Relaxed structures from a DFT study of these cases:
- an O vacancy near the interface of amorphous HfO2 on amorphous InGaZnO4
- an O vacancy with added F near the interface of amorphous HfO2 on amorphous InGaZnO4

They can include metastable forms and reference structures, such as a clean host or a free molecule. Learned potentials proposed many of the starting structures, and made any amorphous part.

A periodic cell (FGa20Hf40In20O160Zn20, charge +1), relaxed in r2SCAN:
261
Lattice="11 0 0 0 11 0 0 0 26.3517" pbc="T T T"
O 7.991 1.033 0.062
O 6.105 8.437 0.129
In 1.742 9.312 0.286
O 4.378 5.8 0.492
O 5.184 0.154 0.565
Ga 0.857 4.33 0.734
O 3.474 8.301 0.74
In 9.618 2.139 0.945
O 10.399 5.602 0.917
Zn 5.245 2.087 1.09
O 0.212 7.97 1.129
O 7.675 9.796 1.544
Zn 6.985 7.478 1.613
O 7.2 5.421 1.652
In 4.865 9.602 1.891
In 9.723 9.56 1.891
O 0.753 10.305 1.874
In 1.9 1.048 1.973
O 0.708 2.822 1.983
O 1.85 5.36 2
Zn 7.302 0.624 2.073
O 3.653 2.173 2.266
Ga 8.996 5.514 2.251
In 3.629 6.64 2.31
O 8.791 7.461 2.327
O 6.655 2.437 2.421
Ga 0.64 6.757 2.478
O 9.288 0.833 2.659
O 9.222 3.666 2.661
O 5.39 7.769 2.809
Zn 2.959 3.802 2.936
Zn 6.207 4.249 2.905
O 3.201 10.447 2.898
O 1.956 7.833 3.149
O 5.862 10.885 3.416
O 4.517 4.909 3.483
Ga 1.582 9.623 3.611
O 10.452 5.934 3.66
Zn 4.237 0.943 3.77
In 0.098 3.854 3.81
Zn 8.132 2.495 3.914
O 10.358 9.302 3.952
O 1.202 0.667 4.112
O 7.646 6.012 4.544
In 9.122 7.618 4.531
In 10.169 0.403 4.61
O 1.983 4.041 4.603
In 5.798 7.242 4.794
O 3.671 6.87 4.935
Ga 6.834 10.42 4.88
O 7.306 8.696 5.01
O 6.738 3.312 5.076
O 8.144 0.736 5.244
O 10.146 2.677 5.207
O 3.709 1.772 5.415
O 2.033 9.471 5.457
In 3.637 4.857 5.571
Ga 7.232 4.854 5.92
In 1.985 0.679 6.106
Zn 5.383 2.222 6.101
Ga 2.978 8.049 6.126
O 5.94 0.136 6.345
O 5.609 5.66 6.341
O 9.894 7.555 6.482
O 10.929 10.781 6.496
O 4.728 8.531 6.713
Zn 0.366 8.835 6.774
Ga 10.571 3.106 6.956
Ga 7.678 1.036 7.105
O 0.024 4.816 7.437
O 8.285 4.945 7.432
O 1.798 7.468 7.392
Ga 4.828 10.201 7.491
O 0.943 1.978 7.599
O 3.241 4.544 7.583
Ga 9.712 6.146 7.599
O 6.399 2.299 7.742
Zn 5.507 7.026 7.739
O 3.093 10.783 7.719
O 9.127 2.223 7.775
Zn 1.693 5.656 8.085
O 8.395 10.631 8.054
In 10.339 0.43 8.42
O 7.143 7.342 8.691
O 0.535 9.577 8.821
In 7.737 3.509 8.957
O 5.676 10.48 9.078
Zn 1.934 2.36 9.169
Ga 4.142 4.592 9.27
O 4.446 6.501 9.258
O 10.182 6.735 9.332
In 7.493 9.263 9.288
Ga 2.303 10.067 9.26
Zn 5.419 1.467 9.481
O 3.848 2.75 9.579
O 3.565 8.968 10.001
O 6.024 4.528 10.053
O 2.329 5.476 10.101
Ga 10.818 8.397 10.062
O 2.055 0.541 10.281
O 7.115 1.997 10.312
O 10.046 0.958 10.371
In 6.246 6.666 10.537
Ga 3.076 7.211 10.537
O 8.945 4.028 10.617
O 9.196 9.08 10.615
Ga 9.536 5.759 10.773
O 1.232 2.87 10.923
O 1.311 7.971 11.063
O 6.388 8.816 11.1
Ga 4.846 9.925 11.086
O 4.929 0.755 11.327
In 8.317 0.728 11.395
Zn 0.573 0.627 11.565
In 3.256 1.924 11.592
Ga 1.594 4.521 11.614
O 8.09 6.513 11.613
Zn 6.69 3.353 11.733
O 10.904 5.334 11.913
O 4.471 6.806 11.886
O 3.34 3.987 12.2
In 9.836 3.312 12.47
O 0.124 9.95 12.539
In 8.537 8.513 12.582
O 4.158 9.491 12.775
O 7.883 2.229 12.926
Ga 4.365 5.285 12.87
Ga 0.955 8.355 12.945
O 7.878 10.526 12.984
O 10.656 1.549 13.105
O 6.077 4.539 13.192
O 2.417 1.095 13.301
O 1.923 6.718 13.371
Zn 5.48 8.356 13.444
O 10.296 7.538 13.463
O 0.937 3.95 13.587
Zn 7.593 5.852 13.563
O 9.164 4.747 13.949
O 7.151 7.668 13.873
Zn 10.25 10.756 13.988
Zn 3.146 10.435 14.063
Hf 0.139 5.777 14.163
Hf 1.235 2.177 14.531
Hf 7.285 0.928 14.571
O 4.151 5.522 14.708
O 1.796 8.932 14.663
O 5.484 2.168 14.88
Hf 2.957 7.236 15.149
O 4.721 8.22 15.305
O 8.878 10.869 15.348
Hf 5.43 4.12 15.356
O 0.563 0.411 15.519
O 10.529 2.816 15.616
O 1.613 5.811 15.73
O 6.006 10.783 15.722
O 2.728 2.698 15.78
O 8.062 2.268 15.862
Hf 8.979 4.149 15.999
O 7.031 5.103 15.969
O 3.217 10.798 15.99
O 10.225 5.788 16.059
Hf 4.528 1.203 16.494
Hf 9.831 1.161 16.576
Hf 5.933 8.944 16.732
Hf 1.38 9.854 16.703
O 7.671 8.018 16.851
O 10.867 8.318 17.015
O 4.666 3.639 17.136
O 2.48 7.932 17.05
Hf 0.663 6.515 17.405
Hf 2.507 3.566 17.601
O 0.386 3.781 17.737
O 5.277 7.253 17.836
O 10.602 10.656 17.798
O 8.684 4.585 17.905
O 5.886 1.329 18.015
O 0.86 2.401 18.04
Hf 7.063 6.07 17.965
Hf 9.145 8.76 18.074
O 3.353 1.724 18.242
O 2.238 5.53 18.297
O 9.336 1.902 18.38
O 2.336 10.134 18.398
O 5.169 9.735 18.485
O 8.042 10.377 18.466
Hf 3.621 8.225 18.892
O 6.203 4.774 19.089
O 8.327 7.14 19.149
Hf 5.297 2.984 19.155
O 10.736 5.922 19.221
Hf 9.998 3.683 19.328
F 3.329 3.832 19.529
O 1.612 7.807 19.583
Hf 6.469 0.136 19.713
Hf 9.825 0.331 19.659
Hf 2.872 0.492 19.828
O 10.073 9.056 19.904
O 7.018 2.24 20.102
Hf 1.67 5.817 20.282
O 3.89 6.713 20.278
O 4.737 1.135 20.438
O 0.813 0.116 20.537
O 0.689 3.995 20.628
O 8.762 4.61 20.606
O 3.373 9.626 20.58
O 10.024 2.067 20.731
O 8.239 0.055 20.886
Hf 9.367 6.53 20.903
Hf 0.813 9.049 21.029
O 5.109 3.679 21.145
O 2.526 1.973 21.336
O 6.088 9.824 21.458
Hf 7.284 3.526 21.622
O 0.255 6.994 21.649
Hf 0.64 2.266 21.843
O 8.073 7.793 21.813
Hf 4.587 5.645 21.889
O 6.603 5.38 22.201
O 2.464 5.705 22.15
Hf 4.284 9.282 22.401
Hf 8.009 9.708 22.36
Hf 4.264 2.251 22.453
O 10.216 9.521 22.529
O 2.182 8.633 22.566
O 4.141 0.205 22.931
O 9.089 5.731 22.883
O 6.249 2.312 23.005
O 5.04 7.402 22.955
O 8.708 2.969 23.078
O 4.133 4.208 23.337
O 0.76 0.786 23.44
O 0.479 3.362 23.518
Hf 1.556 6.929 23.472
Hf 7.359 6.736 23.557
O 8.636 0.109 23.948
O 7.286 8.755 24.079
Hf 9.739 4.356 24.251
Hf 10.526 10.39 24.346
O 3.332 2.051 24.39
Hf 7.545 1.881 24.5
O 0.139 5.99 24.618
O 4.013 9.274 24.595
O 6.207 0.28 24.661
O 2.996 6.376 24.723
O 5.915 5.914 24.869
O 0.679 8.617 24.892
Hf 4.201 0.242 25.025
Hf 1.255 2.03 25.029
Hf 3.995 4.385 25.321
O 8.508 6.34 25.282
Hf 4.606 7.435 25.427
O 8.268 3.57 25.492
Hf 7.367 9.99 25.813
O 10.849 0.772 25.885
O 5.531 3.203 25.908
O 10.756 3.325 25.91
Hf 10.185 7.242 25.867
O 9.355 9.231 25.859
O 2.272 3.669 26.067
O 2.415 0.367 26.185
Zn 6.905 4.79 26.189

A periodic cell (FGa20Hf40In20O160Zn20, charge +1), relaxed in r2SCAN:
261
Lattice="11 0 0 0 11 0 0 0 26.3517" pbc="T T T"
O 7.954 1.01 0.09
O 6.12 8.382 0.113
In 1.77 9.3 0.299
O 5.214 0.085 0.522
O 4.423 5.713 0.485
Ga 0.909 4.346 0.736
O 3.496 8.272 0.732
In 9.578 2.187 0.916
O 10.414 5.599 0.933
Zn 5.277 2.028 1.034
O 0.239 7.965 1.145
Zn 7.006 7.474 1.614
O 7.647 9.771 1.581
O 7.217 5.411 1.689
In 1.909 1.049 1.947
In 4.878 9.577 1.887
In 9.723 9.581 1.883
O 0.767 10.304 1.873
O 0.769 2.847 1.999
O 1.877 5.373 2.006
Zn 7.314 0.606 2.096
O 3.687 2.159 2.22
Ga 9.019 5.508 2.266
In 3.659 6.612 2.265
O 8.818 7.454 2.314
O 6.659 2.424 2.394
Ga 0.667 6.764 2.497
O 9.299 0.845 2.649
O 9.244 3.659 2.663
O 5.402 7.747 2.805
Zn 2.971 3.776 2.916
Zn 6.205 4.221 2.898
O 3.215 10.449 2.874
O 1.991 7.834 3.159
O 5.864 10.874 3.426
O 4.527 4.888 3.483
Ga 1.61 9.624 3.601
Zn 4.249 0.948 3.742
O 10.475 5.932 3.673
In 0.119 3.846 3.809
Zn 8.155 2.48 3.894
O 10.358 9.304 3.945
O 1.22 0.658 4.107
O 7.675 6.005 4.547
In 9.138 7.62 4.525
In 10.186 0.396 4.602
O 2.007 4.016 4.598
In 5.815 7.215 4.782
O 3.696 6.852 4.948
Ga 6.844 10.402 4.878
O 7.312 8.678 5.016
O 6.768 3.294 5.064
O 8.161 0.715 5.242
O 10.164 2.663 5.202
O 3.732 1.764 5.4
O 2.058 9.469 5.453
In 3.66 4.833 5.554
Ga 7.259 4.837 5.909
In 2.007 0.672 6.091
Zn 5.408 2.207 6.081
Ga 2.997 8.04 6.117
O 5.635 5.632 6.339
O 5.962 0.121 6.352
O 9.91 7.548 6.481
O 10.948 10.762 6.495
O 4.741 8.521 6.725
Zn 0.385 8.822 6.768
Ga 10.587 3.09 6.948
Ga 7.694 1.021 7.099
O 0.042 4.801 7.427
O 8.308 4.932 7.426
O 1.817 7.461 7.387
Ga 4.846 10.19 7.492
O 0.96 1.963 7.587
O 3.259 4.521 7.569
Ga 9.735 6.135 7.59
O 6.411 2.288 7.733
Zn 5.526 7.007 7.724
O 3.115 10.788 7.715
O 9.145 2.205 7.771
Zn 1.714 5.641 8.049
O 8.406 10.621 8.063
In 10.358 0.409 8.411
O 7.154 7.317 8.693
O 0.556 9.551 8.835
In 7.753 3.496 8.94
O 5.685 10.463 9.089
Zn 1.951 2.327 9.156
Ga 4.157 4.576 9.247
O 4.458 6.485 9.248
Ga 2.322 10.058 9.242
O 10.209 6.721 9.329
In 7.508 9.239 9.277
Zn 5.432 1.455 9.471
O 3.858 2.739 9.588
O 6.032 4.509 10.043
O 3.572 8.955 9.996
O 2.34 5.458 10.077
Ga 10.847 8.376 10.083
O 2.07 0.522 10.274
O 7.131 1.985 10.291
O 10.075 0.922 10.367
In 6.246 6.645 10.534
Ga 3.084 7.197 10.517
O 8.979 4.01 10.592
O 9.209 9.048 10.608
Ga 9.55 5.745 10.757
O 1.228 2.837 10.905
O 1.327 7.924 11.108
O 6.402 8.793 11.098
Ga 4.862 9.915 11.078
O 4.948 0.751 11.33
In 8.332 0.718 11.37
Zn 0.591 0.564 11.575
In 3.262 1.905 11.589
Ga 1.591 4.492 11.553
O 8.095 6.478 11.602
Zn 6.667 3.334 11.709
O 10.925 5.324 11.899
O 4.451 6.793 11.877
O 3.305 3.975 12.228
In 9.826 3.283 12.442
O 0.107 9.902 12.55
In 8.508 8.482 12.552
O 4.171 9.486 12.766
O 7.852 2.219 12.902
Ga 4.34 5.282 12.871
Ga 0.942 8.317 12.982
O 7.897 10.518 12.962
O 10.576 1.49 13.088
O 2.35 1.002 13.226
O 6.072 4.55 13.157
O 10.277 7.481 13.437
Zn 5.456 8.322 13.45
O 1.904 6.672 13.495
O 0.865 3.87 13.57
Zn 7.624 5.832 13.555
O 9.164 4.692 13.949
O 7.133 7.639 13.859
Zn 10.136 10.693 13.948
Hf 0.147 5.718 14.12
Zn 3.12 10.377 14.059
Hf 7.246 0.941 14.535
Hf 1.178 2.079 14.475
O 4.216 5.567 14.713
O 1.79 8.892 14.687
O 5.489 2.219 14.795
Hf 5.521 4.168 15.309
Hf 2.962 7.217 15.254
O 4.673 8.269 15.311
O 8.779 10.82 15.338
O 0.483 0.343 15.494
O 2.708 2.683 15.611
O 10.568 2.765 15.683
O 5.914 10.851 15.683
O 8.053 2.276 15.848
O 1.776 5.573 15.89
Hf 9.043 4.138 16.028
O 7.101 5.151 15.957
O 10.292 5.79 15.978
O 3.14 10.85 15.972
Hf 4.422 1.321 16.352
Hf 9.782 1.094 16.535
Hf 1.347 9.816 16.737
Hf 5.878 9.022 16.751
O 7.628 8.127 16.876
O 4.618 3.668 17.024
O 2.398 7.935 17.077
O 10.818 8.261 17.089
Hf 2.371 3.951 17.236
Hf 0.613 6.434 17.481
O 0.492 3.986 17.79
O 5.24 7.325 17.825
O 10.589 10.646 17.793
O 8.708 4.673 17.898
Hf 7.081 6.187 17.93
O 5.578 1.392 17.984
O 2.786 1.782 18.049
Hf 9.142 8.842 18.115
O 9.614 1.994 18.325
O 2.305 5.683 18.406
O 2.343 10.191 18.395
O 5.2 9.788 18.542
O 8.053 10.542 18.455
O 3.083 2.916 18.981
O 6.151 4.907 19.026
Hf 3.648 8.358 19.017
Hf 5.319 3.113 19.118
O 8.331 7.209 19.152
Hf 10.068 3.791 19.294
O 10.72 6.011 19.307
Hf 6.411 0.176 19.746
Hf 9.78 0.406 19.685
O 1.711 7.843 19.75
Hf 2.765 0.611 19.868
O 10.065 9.154 19.927
O 7.027 2.271 19.958
F 3.496 4.936 20.249
O 4.664 1.188 20.392
Hf 1.598 5.825 20.396
O 0.742 0.226 20.548
O 8.75 4.657 20.591
O 3.207 9.823 20.634
O 9.949 2.162 20.743
O 0.661 4.034 20.713
O 4.347 7.498 20.691
O 8.207 0.124 20.914
Hf 9.329 6.572 20.971
O 5.202 3.632 21.121
Hf 0.824 9.119 21.093
O 2.466 2.01 21.447
O 6.079 9.893 21.445
Hf 7.322 3.508 21.602
O 0.207 7.069 21.723
Hf 4.622 5.67 21.835
O 8.021 7.831 21.829
Hf 0.564 2.283 21.901
O 6.621 5.364 22.189
O 2.53 6.006 22.187
Hf 4.283 9.165 22.319
Hf 4.275 2.222 22.43
Hf 7.999 9.755 22.392
O 2.141 8.739 22.632
O 10.18 9.579 22.565
O 4.138 0.165 22.89
O 9.076 5.763 22.916
O 6.272 2.261 22.951
O 8.662 3.037 23.16
O 5.12 7.372 23.157
O 4.123 4.239 23.274
O 0.718 0.816 23.469
O 0.461 3.401 23.551
Hf 7.329 6.74 23.585
Hf 1.537 7.038 23.568
O 8.618 0.163 23.983
O 7.353 8.768 24.111
Hf 9.733 4.391 24.318
O 3.362 2.06 24.373
Hf 10.483 10.434 24.399
O 6.195 0.265 24.634
Hf 7.466 1.925 24.563
O 4.007 9.23 24.566
O 0.114 6.03 24.654
O 2.96 6.373 24.792
O 5.932 5.801 24.882
O 0.648 8.649 24.931
Hf 4.192 0.191 24.954
Hf 1.275 2.048 25.047
Hf 4.061 4.332 25.275
O 8.493 6.308 25.322
Hf 4.625 7.39 25.387
O 8.335 3.533 25.629
O 5.622 3.089 25.796
Hf 7.323 9.997 25.839
O 10.845 0.815 25.925
O 10.809 3.351 25.93
Hf 10.158 7.256 25.918
O 9.343 9.261 25.925
O 2.325 3.664 26.069
O 2.42 0.361 26.156
Zn 6.944 4.79 26.229

A periodic cell (FGa20Hf40In20O160Zn20, net moment 1 μB), relaxed in r2SCAN:
261
Lattice="11 0 0 0 11 0 0 0 26.3517" pbc="T T T"
O 7.995 1.026 0.08
O 6.116 8.434 0.135
In 1.766 9.304 0.284
O 4.431 5.78 0.486
O 5.202 0.152 0.568
Ga 0.899 4.343 0.727
O 3.495 8.286 0.732
In 9.62 2.17 0.918
O 10.422 5.6 0.921
Zn 5.271 2.091 1.067
O 0.23 7.967 1.137
Zn 7.005 7.482 1.611
O 7.68 9.79 1.558
O 7.223 5.425 1.653
In 1.91 1.053 1.948
In 4.884 9.595 1.884
In 9.736 9.565 1.881
O 0.769 10.305 1.87
O 0.741 2.841 1.985
O 1.878 5.374 1.998
Zn 7.318 0.625 2.07
O 3.672 2.176 2.243
Ga 9.02 5.517 2.248
In 3.657 6.634 2.283
O 8.809 7.46 2.331
O 6.662 2.441 2.418
Ga 0.666 6.764 2.487
O 9.301 0.855 2.654
O 9.239 3.672 2.657
O 5.406 7.766 2.811
Zn 2.975 3.799 2.927
Zn 6.221 4.255 2.893
O 3.216 10.452 2.881
O 1.983 7.841 3.15
O 5.872 10.886 3.413
O 4.533 4.908 3.481
Ga 1.604 9.632 3.602
O 10.475 5.937 3.664
Zn 4.248 0.949 3.751
In 0.112 3.852 3.806
Zn 8.147 2.491 3.898
O 10.362 9.307 3.945
O 1.217 0.668 4.104
O 7.658 6.013 4.545
In 9.131 7.622 4.526
In 10.179 0.405 4.598
O 1.999 4.038 4.595
In 5.807 7.236 4.794
O 3.683 6.866 4.94
Ga 6.841 10.417 4.874
O 7.312 8.693 5.012
O 6.756 3.307 5.066
O 8.153 0.731 5.239
O 10.161 2.675 5.204
O 3.717 1.77 5.402
O 2.048 9.475 5.451
In 3.648 4.853 5.567
Ga 7.243 4.848 5.914
In 1.993 0.679 6.102
Zn 5.392 2.22 6.084
Ga 2.985 8.048 6.122
O 5.941 0.132 6.337
O 5.62 5.65 6.338
O 9.901 7.554 6.478
O 10.937 10.779 6.486
O 4.733 8.53 6.716
Zn 0.373 8.834 6.772
Ga 10.575 3.102 6.955
Ga 7.678 1.034 7.099
O 0.031 4.814 7.425
O 8.295 4.938 7.424
O 1.801 7.465 7.382
Ga 4.83 10.202 7.489
O 0.948 1.975 7.599
O 3.244 4.537 7.576
Ga 9.719 6.143 7.594
O 6.4 2.299 7.728
Zn 5.506 7.017 7.737
O 3.094 10.782 7.721
O 9.129 2.217 7.765
O 8.393 10.621 8.041
Zn 1.699 5.652 8.083
In 10.336 0.422 8.408
O 7.143 7.328 8.683
O 0.536 9.576 8.814
In 7.733 3.507 8.952
O 5.682 10.487 9.071
Zn 1.933 2.342 9.18
O 4.438 6.495 9.25
Ga 4.133 4.584 9.271
O 10.185 6.732 9.324
In 7.485 9.252 9.275
Ga 2.305 10.059 9.265
Zn 5.405 1.466 9.481
O 3.841 2.744 9.589
O 6.016 4.52 10.039
O 3.573 8.965 9.998
O 2.331 5.456 10.092
Ga 10.813 8.397 10.058
O 2.058 0.533 10.286
O 7.1 2.002 10.297
O 10.035 0.955 10.355
In 6.24 6.648 10.537
Ga 3.076 7.201 10.534
O 8.974 4.012 10.582
O 9.188 9.077 10.598
Ga 9.537 5.748 10.762
O 1.228 2.853 10.933
O 1.319 7.965 11.031
O 6.374 8.794 11.079
Ga 4.844 9.918 11.099
O 4.922 0.751 11.328
In 8.3 0.722 11.373
Zn 0.562 0.632 11.554
In 3.248 1.917 11.621
Ga 1.592 4.509 11.617
O 8.086 6.491 11.596
Zn 6.651 3.345 11.736
O 10.91 5.325 11.896
O 4.465 6.795 11.876
O 3.329 3.987 12.208
In 9.819 3.283 12.455
O 0.152 9.942 12.505
In 8.497 8.499 12.556
O 4.153 9.492 12.784
O 7.841 2.21 12.898
Ga 4.34 5.293 12.895
Ga 0.971 8.344 12.923
O 7.788 10.505 12.916
O 10.619 1.513 13.091
O 6.054 4.546 13.182
O 2.428 1.109 13.346
O 1.935 6.716 13.339
O 10.284 7.546 13.39
Zn 5.462 8.331 13.448
O 0.898 3.919 13.605
Zn 7.597 5.814 13.588
O 9.143 4.671 13.921
O 7.139 7.633 13.854
Zn 10.235 10.707 13.954
Hf 0.109 5.784 14.11
Zn 3.139 10.425 14.091
Hf 7.204 0.916 14.526
Hf 1.185 2.147 14.566
O 4.125 5.521 14.728
O 1.785 8.917 14.66
O 5.406 2.188 14.857
Hf 2.94 7.253 15.182
O 4.737 8.203 15.295
O 8.783 10.79 15.252
Hf 5.413 4.129 15.393
O 0.485 0.329 15.506
O 10.476 2.697 15.637
O 1.534 5.887 15.682
O 5.947 10.792 15.701
O 8.004 2.221 15.836
O 10.078 5.841 15.903
O 2.5 2.648 15.967
Hf 9.008 4.099 16.034
O 7.047 5.079 15.98
O 3.166 10.807 16.009
Hf 9.725 1.036 16.519
Hf 4.475 1.232 16.501
Hf 5.934 8.948 16.728
Hf 1.362 9.797 16.743
O 7.688 8.056 16.869
O 4.607 3.618 17.113
O 2.582 8.018 17.072
O 10.872 8.203 17.105
Hf 0.494 6.257 17.378
O 0.301 4.114 17.567
Hf 2.253 3.504 17.803
O 10.575 10.604 17.785
O 8.706 4.622 17.915
O 5.309 7.289 17.852
O 5.882 1.346 17.986
Hf 7.08 6.095 17.957
Hf 9.178 8.766 18.111
O 3.384 1.721 18.233
O 9.489 1.931 18.307
O 2.218 5.546 18.304
O 2.268 10.201 18.439
O 5.178 9.77 18.478
O 8.075 10.448 18.45
Hf 3.62 8.325 18.905
Hf 5.282 3.004 19.118
O 6.205 4.787 19.057
O 1.166 2.313 19.193
Hf 10.128 3.684 19.239
O 8.35 7.141 19.167
O 10.765 5.98 19.353
F 3.368 3.877 19.572
Hf 6.452 0.165 19.698
Hf 9.819 0.37 19.666
O 1.661 7.893 19.678
Hf 2.768 0.636 19.827
O 10.073 9.098 19.945
O 7.025 2.234 20.053
Hf 1.74 5.945 20.284
O 3.906 6.76 20.276
O 4.709 1.183 20.417
O 0.769 3.999 20.639
O 8.844 4.582 20.593
O 3.349 9.729 20.604
O 0.737 0.129 20.676
O 9.942 2.11 20.751
O 8.236 0.064 20.888
Hf 9.389 6.505 20.921
O 5.167 3.689 21.136
Hf 0.801 9.086 21.097
O 6.09 9.829 21.445
O 2.546 1.965 21.483
Hf 7.345 3.514 21.574
O 0.274 7.012 21.711
Hf 0.617 2.187 21.811
O 8.087 7.8 21.824
Hf 4.635 5.651 21.862
O 6.657 5.385 22.171
O 2.51 5.729 22.154
Hf 4.312 2.264 22.448
Hf 4.285 9.309 22.378
Hf 8.014 9.716 22.361
O 2.199 8.648 22.605
O 10.195 9.512 22.588
O 4.184 0.215 22.949
O 9.117 5.735 22.907
O 6.304 2.29 22.97
O 5.059 7.405 22.954
O 8.708 2.993 23.114
O 4.185 4.224 23.326
O 0.76 0.77 23.46
O 0.477 3.333 23.485
Hf 7.386 6.74 23.546
Hf 1.583 6.932 23.482
O 8.636 0.127 23.972
O 7.299 8.761 24.09
Hf 9.778 4.342 24.252
O 3.378 2.071 24.413
Hf 10.518 10.402 24.38
Hf 7.538 1.906 24.521
O 0.169 5.986 24.634
O 4.032 9.274 24.599
O 6.22 0.289 24.672
O 3.023 6.361 24.741
O 5.943 5.903 24.852
O 0.686 8.618 24.909
Hf 4.218 0.242 25.023
Hf 1.283 2.043 25.011
Hf 4.045 4.373 25.305
O 8.518 6.353 25.301
Hf 4.634 7.432 25.397
O 8.337 3.555 25.555
Hf 7.372 9.996 25.817
O 10.864 0.805 25.905
O 5.608 3.182 25.866
O 10.815 3.342 25.901
Hf 10.205 7.238 25.873
O 9.368 9.241 25.891
O 2.315 3.677 26.067
O 2.426 0.362 26.179
Zn 6.958 4.812 26.176
